Relaxed crystal structures

Ta2Co2AlGe (P-4m2), relaxed in r2SCAN:
{"group": "P-4m2", "cell": {"a": 4.024, "c": 5.71}, "sites": [["Al", "1a", 0, 0, 0], ["Ge", "1c", 0.5, 0.5, 0.5], ["Ta", "1b", 0.5, 0.5, 0], ["Ta", "1d", 0, 0, 0.5], ["Co", "2g", 0, 0.5, 0.2516]]}

TaCo4Al3 (I4/mmm), relaxed in r2SCAN:
{"group": "I4/mmm", "cell": {"a": 4.1, "c": 11.61}, "sites": [["Ta", "2a", 0, 0, 0], ["Al", "2b", 0, 0, 0.5], ["Al", "4e", 0, 0, 0.2524], ["Co", "8g", 0, 0.5, 0.1268]]}

Co2TaAl (P4/mmm), relaxed in r2SCAN:
{"group": "P4/mmm", "cell": {"a": 4.202, "c": 2.973}, "sites": [["Ta", "1a", 0, 0, 0], ["Al", "1c", 0.5, 0.5, 0], ["Co", "2e", 0, 0.5, 0.5]]}

Co2TaAl (P63/mmc), relaxed in r2SCAN:
{"group": "P6_3/mmc", "cell": {"a": 4.053, "c": 7.601}, "sites": [["Al", "2a", 0, 0, 0], ["Ta", "2c", "1/3", "2/3", 0.25], ["Co", "4f", "1/3", "2/3", 0.5972]]}
